Tetragonal ZrLiGe from first principles

This crystal was modelled from ZrCuGe (I4/mmm; itself a constructed crystal) by replacing Cu by Li.

We optimised the atoms and lattice with plane-wave r2SCAN in VASP, keeping the symmetry. We then ran the hybrid HSE06 (VASP) on the result. For comparison we relaxed it with PBEsol (VASP) and the machine-learned potential PET-OMat-S.

Computing times, on virtual CPUs of a shared Intel Xeon server
Method | k-points | One run
r2SCAN (VASP) | 10×10×10 | 5.4 min on 2 CPUs
PBEsol (VASP) | 10×10×10 | 2.4 min on 1 CPU
SCAN (VASP) | 10×10×10 | 8.7 min on 2 CPUs
OFR2 (VASP) | 10×10×10 | 2.6 min on 2 CPUs
HSE06 (VASP) | 8×8×8 | 13 min on 16 CPUs
PET-OMat-S | n/a | under 1 s on 1 CPU
One run is the wall time to compute the 6-atom cell from scratch, at fixed geometry with those k-points, plus any analysis of its bands, orbitals and charges, which differs between methods. HSE06 (VASP) takes its exact exchange from every second k-point along each axis.

HSE06 tends to make a metal's bands too wide and its moments too large, so a GGA is often nearer to measurement. The density of states is a broadened average over interpolated bands, and can be 20% or more from the value at the Fermi level itself.

Formation energy (eV/atom): r2SCAN gives −0.671, PBEsol gives −0.643, PET-OMat-S gives −0.591
Volume per atom (Å³): r2SCAN gives 17.82, PBEsol gives 17.36, PET-OMat-S gives 18.01
Bulk modulus (GPa): PET-OMat-S gives 72
Density of states at E_F (states/eV per atom): r2SCAN gives 0.36, HSE06 gives 0.28, PBEsol gives 0.39

It has no band gap in r2SCAN, and the states at the Fermi level are mainly Zr d. It has none in HSE06 either.

At 0 K, PET-OMat-S finds no imaginary vibration in a supercell of 24 atoms.

data_ZrLiGe
_symmetry_space_group_name_H-M 'I4/mmm'
_symmetry_Int_Tables_number 139
_cell_length_a 3.826
_cell_length_b 3.826
_cell_length_c 14.608
_cell_angle_alpha 90
_cell_angle_beta 90
_cell_angle_gamma 90
loop_
_atom_site_label
_atom_site_fract_x
_atom_site_fract_y
_atom_site_fract_z
Li1 0 0.5 0
Ge1 0 0 0.365
Zr1 0 0 0.1752